Relaxed structures: In(101) on KCl(110) (rock salt structure)

The metal film is strained to fit the substrate, and the learned potential PET-MAD placed it. DFT then relaxed the substrate's upper half and the film's two nearest planes, with the rest of the film rigid.

The substrate's slab alone (16 Cl and 16 K atoms), relaxed in r2SCAN+rVV10:
32
Lattice="0 6.2352 0 -17.6357 0 0 0 0 29.1116" pbc="T T F"
K -15.433 3.114 5.544
K -11.024 3.114 5.544
K -6.615 3.114 5.544
K -2.206 3.114 5.544
Cl -15.429 6.231 5.5
Cl -11.02 6.231 5.5
Cl -6.611 6.231 5.5
Cl -2.202 6.231 5.5
K -13.227 0 7.645
K -8.818 0 7.645
K -4.409 0 7.645
K 0 0 7.645
Cl -13.227 3.118 7.645
Cl -8.818 3.118 7.645
Cl -4.409 3.118 7.645
Cl 0 3.118 7.645
Cl -6.617 0 9.91
Cl -2.207 0.066 9.907
K -11.026 3.042 9.93
K -15.434 3.108 9.924
K -6.616 3.118 9.924
K -2.207 3.183 9.93
Cl -15.434 6.226 9.91
Cl -11.026 6.159 9.906
K -4.414 0.083 11.99
K -0.003 0.072 11.992
Cl -13.235 3.014 12.039
Cl -8.819 3.026 12.038
Cl -4.417 3.205 12.039
Cl -0.001 3.193 12.039
K -13.232 6.136 11.99
K -8.822 6.146 11.99

The strained film alone (48 In atoms), relaxed in r2SCAN+rVV10:
48
Lattice="0 6.2352 0 -17.6357 0 0 0 0 29.1116" pbc="T T F"
In -2.271 2.111 15.439
In -14.022 2.324 15.423
In -8.161 2.35 15.429
In -16.98 3.703 15.419
In -5.204 3.728 15.429
In -11.089 3.94 15.432
In -16.968 0.588 15.501
In -5.219 0.611 15.502
In -11.087 0.821 15.458
In -2.268 5.232 15.462
In -14.031 5.439 15.498
In -8.156 5.465 15.499
In -15.343 0.668 18.186
In -9.472 0.726 18.175
In -3.58 0.7 18.189
In -12.433 2.234 18.171
In -0.658 2.218 18.177
In -6.545 2.268 18.171
In -15.36 3.777 18.172
In -9.479 3.828 18.175
In -3.618 3.812 18.172
In -12.398 5.346 18.189
In -0.653 5.321 18.177
In -6.529 5.376 18.187
In -13.379 0.685 20.868
In -7.5 0.685 20.868
In -1.622 0.685 20.868
In -16.318 2.244 20.868
In -10.44 2.244 20.868
In -4.561 2.244 20.868
In -13.379 3.803 20.868
In -7.5 3.803 20.868
In -1.622 3.803 20.868
In -16.318 5.361 20.868
In -10.44 5.361 20.868
In -4.561 5.361 20.868
In -17.488 0.685 23.567
In -11.61 0.685 23.567
In -5.731 0.685 23.567
In -14.549 2.244 23.567
In -8.671 2.244 23.567
In -2.792 2.244 23.567
In -17.488 3.803 23.567
In -11.61 3.803 23.567
In -5.731 3.803 23.567
In -14.549 5.361 23.567
In -8.671 5.361 23.567
In -2.792 5.361 23.567

The substrate's slab alone (16 Cl and 16 K atoms), relaxed in r2SCAN+rVV10:
32
Lattice="0 6.2352 0 -17.6357 0 0 0 0 29.1116" pbc="T T F"
K -15.433 3.114 5.544
K -11.024 3.114 5.544
K -6.615 3.114 5.544
K -2.206 3.114 5.544
Cl -15.429 6.231 5.5
Cl -11.02 6.231 5.5
Cl -6.611 6.231 5.5
Cl -2.202 6.231 5.5
K -13.227 0 7.645
K -8.818 0 7.645
K -4.409 0 7.645
K 0 0 7.645
Cl -13.227 3.118 7.645
Cl -8.818 3.118 7.645
Cl -4.409 3.118 7.645
Cl 0 3.118 7.645
Cl -15.431 0 9.85
Cl -11.022 0 9.85
Cl -6.613 0 9.85
Cl -2.204 0 9.85
K -15.431 3.118 9.85
K -11.022 3.118 9.85
K -6.613 3.118 9.85
K -2.204 3.118 9.85
K -13.226 0 11.95
K -8.817 0 11.95
K -4.408 0 11.95
K 0.001 0 11.95
Cl -13.229 3.113 11.988
Cl -8.82 3.113 11.988
Cl -4.411 3.113 11.988
Cl -0.002 3.113 11.988

The strained film alone (48 In atoms), relaxed in r2SCAN+rVV10:
48
Lattice="0 6.2352 0 -17.6357 0 0 0 0 29.1116" pbc="T T F"
In -16.916 0.662 14.055
In -11.037 0.662 14.055
In -5.159 0.662 14.055
In -13.976 2.221 14.055
In -8.098 2.221 14.055
In -2.219 2.221 14.055
In -16.916 3.779 14.055
In -11.037 3.779 14.055
In -5.159 3.779 14.055
In -13.976 5.338 14.055
In -8.098 5.338 14.055
In -2.219 5.338 14.055
In -15.312 0.663 16.794
In -9.434 0.663 16.794
In -3.555 0.663 16.794
In -12.373 2.222 16.794
In -6.495 2.222 16.794
In -0.616 2.222 16.794
In -15.312 3.781 16.794
In -9.434 3.781 16.794
In -3.555 3.781 16.794
In -12.373 5.34 16.794
In -6.495 5.34 16.794
In -0.616 5.34 16.794
In -13.436 0.665 19.485
In -7.558 0.665 19.485
In -1.679 0.665 19.485
In -16.376 2.224 19.485
In -10.497 2.224 19.485
In -4.619 2.224 19.485
In -13.436 3.782 19.485
In -7.558 3.782 19.485
In -1.679 3.782 19.485
In -16.376 5.341 19.485
In -10.497 5.341 19.485
In -4.619 5.341 19.485
In -17.546 0.665 22.184
In -11.667 0.665 22.184
In -5.789 0.665 22.184
In -14.607 2.224 22.184
In -8.728 2.224 22.184
In -2.849 2.224 22.184
In -17.546 3.782 22.184
In -11.667 3.782 22.184
In -5.789 3.782 22.184
In -14.607 5.341 22.184
In -8.728 5.341 22.184
In -2.849 5.341 22.184
